Relaxed structures: amorphous Al51Hf25Zr24 oxide

A learned potential made each cell by melting and quenching, and DFT then relaxed it at 0 K.

A cell of the glass, with its volume free (Al18Hf9O63Zr9), relaxed in r2SCAN+rVV10:
99
Lattice="10.5657 0 0 0 10.5657 0 0 0 10.5657" pbc="T T T"
O 2.981 1.333 0.113
O 9.392 2.024 0.106
O 6.018 4.589 0.095
O 6.706 9.622 0.091
O 0.765 10.076 0.629
Zr 5.077 8.578 0.776
O 3.057 9.17 0.755
Hf 7.695 5.487 0.866
Zr 6.51 1.081 0.982
O 3.255 3.704 0.954
Al 4.9 4.073 1.331
O 9.056 6.998 1.286
O 6.355 7.005 1.375
O 1.395 7.159 1.368
Hf 10.132 3.258 1.574
Al 1.595 8.864 1.723
O 4.939 10.557 1.844
O 0.543 4.95 1.888
O 5.227 2.487 2.039
O 1.099 1.917 2.103
O 8.404 9.249 2.133
Hf 3.288 1.8 2.195
O 8.095 4.049 2.194
O 7.849 1.462 2.44
O 4.825 5.145 2.708
O 4.711 8.15 2.785
Al 0.984 6.307 2.894
Al 8.698 7.682 3.044
Al 5.652 6.687 3.135
O 1.523 8.938 3.442
Al 4.673 9.788 3.494
O 9.835 2.991 3.562
Al 8.027 2.946 3.66
O 2.603 3.07 3.706
O 7.383 6.575 3.717
O 10.26 7.15 3.681
O 3.285 0.488 3.797
Hf 8.226 10.489 3.84
O 10.31 0.231 4.292
Zr 0.834 1.975 4.284
O 1.873 5.699 4.304
Hf 3.722 4.624 4.44
O 6.225 10.13 4.389
O 8.708 8.727 4.698
O 7.993 1.616 4.908
O 4.913 6.334 4.851
O 7.383 3.947 5.025
Zr 0.205 8.832 4.98
O 4.026 9.049 5.019
O 4.728 3.141 5.226
Al 7.699 5.64 5.226
Al 3.032 10.43 5.515
O 9.381 5.66 5.745
O 0.334 3.209 5.851
Al 4.341 7.601 5.882
Zr 0.716 5.059 6.007
O 2.003 1.268 6.217
Al 5.802 10.024 6.162
O 1.841 9.343 6.292
O 2.859 4.489 6.444
O 4.397 0.514 6.51
Zr 7.43 2.384 6.687
O 0.35 7.286 6.674
Hf 3.84 2.484 6.818
O 7.296 6.305 6.805
O 5.597 8.399 6.853
O 7.129 0.229 6.998
O 10.147 9.953 6.99
O 3.274 6.942 7.11
Al 1.079 0.219 7.456
O 5.652 2.678 7.624
Hf 9.135 6.64 7.669
O 8.983 1.655 7.771
Al 8.617 10.247 7.833
O 10.452 5.007 8.06
Al 3.417 5.253 8.058
Zr 1.697 7.855 8.066
O 8.088 8.46 8.191
O 7.832 3.874 8.3
O 5.194 5.272 8.297
Hf 6.14 7.111 8.326
O 3.279 3.442 8.63
O 2.107 9.749 8.675
O 0.742 1.289 8.925
Zr 9.731 3.196 8.889
Al 6.141 3.721 9.034
O 2.204 6.072 9.164
O 10.438 7.437 9.335
O 7.722 6.609 9.587
O 4.771 7.803 9.569
O 9.11 10.146 9.613
O 6.304 2.178 10.026
Al 2.516 2.966 10.113
O 0.909 3.652 10.208
Al 10.314 0.609 10.262
Al 2.318 10.359 10.28
O 9.325 4.652 10.498
Zr 0.592 5.803 10.478
Hf 8.397 8.471 10.473

A cell of the glass, with its volume free (Al18Hf9O61Zr8), relaxed in r2SCAN+rVV10:
96
Lattice="10.253 0 0 0 10.253 0 0 0 10.253" pbc="T T T"
Hf 9.097 1.032 0.308
O 7.448 2.113 0.343
Al 7.427 3.942 0.441
Al 2.545 0.864 0.497
O 5.01 7.45 0.49
O 6.197 5.278 0.576
O 8.539 9.369 0.638
Zr 1.073 6.534 0.922
O 5.85 10.157 0.914
O 3.72 4.214 1.019
O 1.092 4.608 1.444
Hf 6.877 8.367 1.437
O 3.359 9.816 1.417
O 1.76 1.891 1.635
O 8.542 4.49 1.762
Hf 4.668 5.83 1.971
O 0.837 8.352 2.023
Al 2.635 3.39 2.246
O 9.326 1.28 2.257
O 8.435 7.172 2.27
O 2.982 7.073 2.433
Al 2.435 9.01 2.725
Zr 5.03 0.443 2.764
Al 10.106 4.378 2.753
O 6.038 7.023 2.804
O 6.561 2.058 2.96
O 4.011 2.222 2.973
Al 0.632 1.553 3.069
Al 9.82 7.762 3.09
O 6.979 9.616 3.108
O 5.822 4.604 3.297
Hf 7.576 5.589 3.338
O 0.377 6.153 3.371
O 1.17 3.231 3.548
O 1.471 0.105 3.567
O 3.149 4.657 3.602
O 3.939 9.265 3.754
Hf 7.841 0.951 4.002
O 9.001 4.165 4.145
Zr 2.271 6.401 4.288
Hf 5.378 2.945 4.467
O 9.4 8.644 4.523
O 9.796 1.35 4.65
O 5.676 0.83 4.862
O 1.772 8.336 4.861
Al 0.475 9.807 4.924
Al 2.131 3.658 5.085
O 7.532 6.601 5.131
Al 3.453 8.786 5.362
O 7.423 2.527 5.518
O 3.487 2.65 5.532
O 3.98 7.094 5.464
Al 9.288 3.113 5.628
Al 8.098 8.207 5.84
O 2.167 5.289 5.949
O 7.961 10.082 5.96
O 0.787 3.206 6.102
O 5.655 4.325 6.071
Zr 5.717 6.36 6.299
O 6.298 8.303 6.441
O 3.811 10.081 6.404
O 0.344 10.032 6.608
O 8.677 4.56 6.676
Hf 5.972 10.252 6.745
Al 3.514 1.515 6.859
Al 9.008 0.462 7.325
O 9.205 2.22 7.37
O 5.164 1.777 7.49
Zr 7.063 3.508 7.465
O 8.823 7.799 7.462
O 2.051 1.359 7.801
O 2.244 8.184 7.813
Zr 2.483 6.046 7.887
O 6.772 5.684 7.966
Hf 0.862 3.036 8.141
Al 1.305 9.83 8.067
Zr 8.984 5.839 8.204
O 4.537 6.658 8.245
O 7.354 0.621 8.277
O 0.667 5.143 8.256
O 2.91 4.007 8.472
O 5.024 9.657 8.67
O 9.774 9.953 8.831
O 8.334 4.208 9.215
O 5.79 3.349 9.265
Al 5.981 6.455 9.44
Al 8.874 8.444 9.353
Zr 3.655 8.52 9.537
Hf 5.837 1.168 9.579
Al 4.059 3.504 9.699
O 7.326 7.581 9.697
O 2.029 9.83 9.68
O 0.295 2.123 9.784
O 9.939 7.059 9.807
O 2.559 6.668 9.934
O 3.89 1.769 10.067

A cell of the glass, with its volume free (Al18Hf9O63Zr9), relaxed in r2SCAN+rVV10:
99
Lattice="10.5509 0 0 0 10.5509 0 0 0 10.5509" pbc="T T T"
O 1.694 8.063 0.306
O 9.007 1.437 0.515
O 5.19 6.308 0.812
O 5.238 9.158 0.879
O 5.057 2.988 1.022
Hf 9.804 10.105 1.177
Al 6.406 10.517 1.252
O 8.431 4.308 1.367
Al 9.366 2.804 1.516
Al 2.201 3.482 1.465
O 2.537 5.217 1.466
O 3.082 10.104 1.745
O 0.542 2.987 1.767
O 7.885 9.745 1.77
Al 4.112 5.842 2.024
Zr 1.319 7.099 2.057
O 7.828 6.891 2.188
O 10.099 8.411 2.264
Al 4.392 8.963 2.429
O 0.587 0.398 2.498
O 5.665 0.8 2.645
O 0 5.652 2.575
O 3.517 7.447 2.614
Al 8.807 5.575 2.656
Hf 5.028 2.764 2.917
O 2.966 2.789 2.994
Al 7.52 8.411 2.997
O 9.184 2.137 3.173
Al 2.123 10.288 3.214
Al 0.462 1.947 3.317
O 4.746 4.864 3.379
O 5.89 8.912 3.407
O 1.444 8.673 3.607
O 1.973 6.324 4.07
Al 10.182 8.638 4.129
O 3.693 9.626 4.059
O 6.65 3.163 4.215
O 8.888 4.701 4.289
Al 5.314 10.445 4.272
O 8.43 9.102 4.353
Al 8.4 3.011 4.457
O 0.74 3.163 4.54
Al 2.878 7.856 4.456
O 1.805 0.878 4.588
O 6.877 6.533 4.694
O 4.527 1.559 4.808
Zr 0.558 5.223 4.786
O 9.935 7.024 4.865
Hf 2.703 2.663 5.23
Zr 5.335 5.508 5.285
O 6.575 0.279 5.44
O 4.189 7.117 5.42
O 10.412 9.915 5.421
O 8.365 1.991 5.902
Hf 8.362 6.22 5.922
Hf 6.115 2.239 6.034
O 2.205 4.525 5.976
O 2.228 8.518 6.014
O 4.48 3.618 6.141
Zr 8.494 10.417 6.052
Hf 1.552 10.357 6.45
O 6.932 4.692 6.709
O 10.081 5.255 6.747
O 4.805 9.566 7.034
O 2.236 1.768 7.068
O 8.052 7.788 7.08
Zr 3.67 7.899 7.367
O 4.861 5.944 7.555
Hf 3.249 4.607 7.722
O 0.153 0.203 7.826
O 6.2 1.73 7.927
O 7.935 10.539 8.001
O 2.339 6.394 8.067
O 10.517 7.777 8.259
O 2.228 9.379 8.327
Al 6.132 4.813 8.398
Zr 0.429 5.772 8.429
Zr 5.774 10.267 8.593
O 1.553 4.033 8.691
O 9.886 2.555 8.928
O 4.671 3.751 8.934
Zr 1.146 1.922 8.966
Zr 8.487 7.758 9.007
Al 0.496 9.358 8.986
Hf 8.027 1.78 9.176
O 7.372 3.73 9.339
O 4.313 8.284 9.328
O 6.868 6.196 9.463
O 4.122 0.681 9.551
O 6.818 8.726 9.562
O 9.39 5.922 9.768
O 9.537 9.227 9.982
Al 4.318 2.413 10.095
O 1.105 0.113 10.23
O 6.612 0.869 10.333
Al 5.638 7.598 10.343
Hf 2.993 9.596 10.339
Al 7.959 5.041 10.356
O 2.574 2.572 10.534

A cell of the glass, with its volume free (Al20Hf9O66Zr9), relaxed in r2SCAN+rVV10:
104
Lattice="10.4186 0 0 0 10.4186 0 0 0 10.4186" pbc="T T T"
O 1.811 3.762 0.11
O 6.39 9.022 0.182
Al 6.47 0.359 0.343
O 3.459 8.908 0.277
O 1.679 1.085 0.634
Al 7.123 5.457 0.622
Al 5.029 8.004 0.646
O 9.844 4.129 0.738
Al 2.06 7.845 0.771
O 4.783 0.926 1.061
O 7.114 3.762 1.146
Al 2.7 4.97 1.139
Al 5.364 2.754 1.153
O 4.299 4.167 1.17
O 8.499 6.354 1.175
O 5.935 6.497 1.414
O 0.483 7.014 1.412
Zr 0.648 2.484 1.603
O 8.755 8.723 1.977
O 7.054 0.4 2.073
Al 10.067 5.41 2.063
O 9.156 1.828 2.293
O 4.954 8.67 2.341
O 1.393 4.563 2.43
O 3.421 6.24 2.458
O 2.184 8.444 2.538
O 0.244 10.039 2.607
Al 8.883 0.068 2.692
Hf 7.453 7.303 2.779
Al 0.159 8.155 2.886
Al 5.457 10.294 2.917
O 5.581 3.082 2.965
Hf 4.981 5.123 3.048
Zr 7.751 3.069 3.284
O 1.444 1.999 3.427
O 7.18 5.272 3.353
O 9.533 6.641 3.375
Al 3.76 7.76 3.386
O 3.949 0.72 3.542
O 9.62 4.174 3.476
Zr 1.994 10.211 3.712
O 3.571 4.087 4.14
O 5.256 6.885 4.192
Hf 1.408 3.846 4.393
O 6.172 9.518 4.381
O 6.56 1.654 4.479
O 8.728 10.328 4.502
O 0.433 8.534 4.61
Hf 4.571 2.263 4.724
O 7.786 7.49 4.766
O 3.292 8.718 4.798
Zr 8.79 5.562 5.053
O 7.758 3.778 5.271
Al 7.199 0.254 5.383
O 0.761 5.444 5.431
Al 6.158 8.009 5.369
O 2.001 0.15 5.686
O 10.105 2.648 5.734
O 2.497 2.804 5.934
Zr 9.419 8.869 5.937
O 4.746 0.715 6.237
O 4.958 3.283 6.537
O 9.319 6.851 6.607
O 7.398 9.223 6.599
Zr 0.958 1.518 6.682
Al 8.493 3.007 6.684
O 7.734 1.343 6.819
O 5.121 8.18 6.766
Hf 3.446 9.374 6.763
O 7.003 5.892 6.854
Zr 0.923 6.544 7.179
O 9.935 0.225 7.336
Al 5.937 4.606 7.334
O 0.455 8.49 7.365
O 9.3 4.448 7.462
O 2.768 7.51 7.612
Hf 3.124 3.528 7.763
Hf 5.675 1.489 7.874
O 6.915 3.26 7.978
Al 8.419 6.015 8.078
O 1.899 5.095 8.197
O 4.458 5.051 8.207
O 2.104 0.014 8.274
O 1.276 2.654 8.265
Zr 6.331 8.625 8.438
Al 8.682 0.718 8.506
O 4.694 10.073 8.521
Al 0.563 9.641 8.679
Al 3.6 6.487 8.824
O 7.053 0.224 8.946
O 3.982 2.132 8.882
O 8.048 7.603 8.937
O 10.125 6.202 9.067
O 9.071 2.365 9.207
Hf 0.222 4.141 9.267
O 7.545 5.063 9.425
O 5.075 7.286 9.392
O 9.436 9.913 9.629
Al 7.594 3.271 9.702
Zr 3.236 0.399 10.041
O 0.956 8.549 10.011
O 6.305 2.103 10.128
O 2.763 6.366 10.413
Hf 9.446 7.931 10.408

A cell of the glass, with its volume free (Al18Hf9O63Zr9), relaxed in r2SCAN+rVV10:
99
Lattice="10.4248 0 0 0 10.4248 0 0 0 10.4248" pbc="T T T"
Al 2.065 4.112 0.067
Al 7.293 10.396 0.097
Zr 1.452 9.243 0.404
Zr 7.413 3.062 0.464
O 3.669 4.601 0.556
Zr 7.065 7.27 0.61
O 9.104 6.911 0.737
O 0.773 5.092 0.844
O 3.064 7.187 0.852
O 5.653 5.957 1.131
O 9.372 3.037 1.188
O 0.288 0.298 1.399
Hf 4.488 9.742 1.413
O 7.432 1.111 1.511
O 1.58 2.764 1.486
O 6.567 9.237 1.489
O 6.166 3.432 1.978
Al 4.788 4.626 1.964
O 0.886 7.929 2.08
Al 0.191 3.913 2.152
O 2.495 10.085 2.179
O 4.536 1.105 2.366
O 9.063 9.087 2.467
O 7.371 6.963 2.715
Zr 9.38 7.078 2.797
Hf 2.778 7.172 2.825
O 3.855 3.413 2.939
O 4.504 8.347 2.873
Hf 2.609 1.72 2.979
Zr 7.607 10.304 3.122
O 9.886 5.197 3.219
Al 5.484 2.426 3.349
O 4.489 5.809 3.383
Zr 0.495 9.621 3.405
O 2.045 5.548 3.771
O 0.555 3.213 3.888
Hf 5.872 7.303 4.043
O 9.283 0.45 4.14
O 6.353 1.152 4.236
O 1.357 0.813 4.342
O 2.106 8.452 4.295
O 5.741 3.681 4.626
O 9.999 7.93 4.596
Al 0.627 4.908 4.668
O 6.623 9.123 4.658
Hf 3.633 4.428 4.858
O 3.311 2.376 4.955
Hf 10.095 1.898 5.203
Al 5.783 0.054 5.543
Al 7.078 4.309 5.542
O 6.783 6.1 5.469
O 4.014 10.297 5.458
O 8.407 3.027 5.586
O 4.471 7.43 5.57
O 1.877 4.53 6.003
O 9.968 5.492 6.004
Hf 2.929 8.658 6.068
Al 10.157 7.254 6.229
Zr 2.797 1.319 6.608
O 4.527 4.926 6.588
O 1.495 10.027 6.746
O 0.968 2.288 6.751
O 1.405 7.332 6.812
O 9.278 0.798 6.938
O 6.24 1.012 7.017
Hf 5.511 6.65 7.22
O 6.908 4.18 7.343
O 9.366 8.528 7.284
O 6.062 8.72 7.549
Zr 7.903 2.119 7.604
Al 10.389 10.01 7.627
Zr 0.734 4.212 7.69
O 3.897 0.069 7.944
O 3.995 2.58 7.851
O 3.62 7.761 8.025
Al 5.132 3.961 8.053
O 7.442 6.653 8.131
Al 7.758 8.38 8.079
O 9.215 3.493 8.256
Al 2.071 6.954 8.386
Al 5.12 1.275 8.483
Al 8.256 5.082 8.494
O 9.93 5.76 8.646
O 2.106 5.265 8.881
O 5.003 5.521 8.892
Al 4.622 9.12 8.887
O 6.144 2.678 9.14
O 0.455 10.406 9.283
O 1.219 2.943 9.403
O 8.379 1.336 9.65
O 1.009 7.657 9.611
O 7.914 8.951 9.713
O 5.618 0.141 9.832
O 5.281 7.885 10.041
O 7.665 4.877 10.152
Al 0.013 6.307 10.228
O 3.286 9.624 10.195
Hf 10.388 1.674 10.419
Al 4.352 6.28 10.385

A cell of the glass, with its volume free (Al18Hf9O61Zr8), relaxed in r2SCAN+rVV10:
96
Lattice="10.2702 0 0 0 10.2702 0 0 0 10.2702" pbc="T T T"
O 0.009 7.386 0.41
O 6.427 9.946 0.431
Hf 8.544 6.171 0.693
Hf 9.977 9.349 0.668
O 8.77 1.407 0.802
O 6.578 6.106 0.795
O 2.641 6.822 0.833
O 2.984 2.894 0.936
O 5.89 2.468 0.994
Al 7.069 1.113 1.149
O 2.016 9.312 1.054
Zr 3.028 4.879 1.479
Hf 6.042 8.018 1.497
O 8.142 8.244 1.55
Zr 10.008 3.025 1.668
Zr 2.894 0.898 1.768
O 8.517 4.338 1.834
O 0.942 4.747 1.87
O 4.53 9.362 2.158
O 1.127 1.614 2.456
O 4.577 6.88 2.512
Zr 2.89 8.083 2.505
Al 5.44 2.828 2.723
O 9.994 9.687 2.674
O 9.201 6.441 2.797
O 6.848 0.838 2.91
O 4.322 4.174 2.893
O 4.374 1.445 3.164
Al 0.611 5.934 3.35
O 2.427 6.084 3.396
Al 5.449 10.146 3.511
O 9.249 2.272 3.578
Hf 8.795 8.334 3.631
O 6.649 8.574 3.644
O 2.552 9.807 3.609
Al 0.056 0.827 3.741
O 6.835 3.281 3.708
Zr 8.098 4.908 3.995
O 6.321 5.885 4.152
Al 7.702 1.691 4.25
Hf 4.286 5.671 4.301
O 0.579 7.591 4.339
O 10.206 4.798 4.509
O 8.689 0.087 4.784
Al 6.406 7.479 5.095
O 8.196 7.103 5.21
O 5.097 9.954 5.213
O 0.917 0.789 5.265
O 4.584 7.363 5.304
Zr 2.976 0.221 5.456
O 1.903 3.146 5.581
O 6.885 1.883 5.822
O 4.728 4.278 5.774
Al 0.822 4.655 6.015
O 7.924 4.546 6.102
O 4.252 1.691 6.187
Al 3.442 3.18 6.338
O 2.284 5.707 6.331
Hf 0.961 7.679 6.392
O 2.783 8.751 6.443
Al 8.818 10.231 6.586
Al 5.7 0.685 6.696
Al 0.808 1.949 6.662
Hf 6.337 3.602 6.829
O 9.719 8.766 6.818
O 10.156 6.061 6.933
O 6.399 7.624 6.946
Al 4.514 7.981 7.004
O 7.197 10.12 7.219
O 0.339 3.564 7.315
O 2.13 0.996 7.441
Zr 8.136 6.324 7.413
O 9.583 1.296 7.469
O 4.749 9.619 7.858
O 3.454 3.654 8.032
Al 2.965 5.358 7.967
O 4.166 6.581 8.11
O 5.837 2.178 8.247
O 6.47 5.125 8.226
O 1.674 8.072 8.552
Zr 2.573 9.939 8.831
Al 0.174 4.289 8.867
Hf 6.814 9.078 8.899
O 7.918 7.405 9.12
O 9.04 5.209 9.241
O 1.614 5.327 9.161
Al 9.588 1.26 9.287
O 8.717 9.886 9.389
Al 5.476 6.078 9.45
O 0.803 0.36 9.726
Hf 4.498 2.745 9.702
Al 1.468 6.96 9.85
O 0.03 2.876 9.871
O 5.375 7.845 9.861
O 3.703 0.853 10.036
O 4.409 4.796 10.165
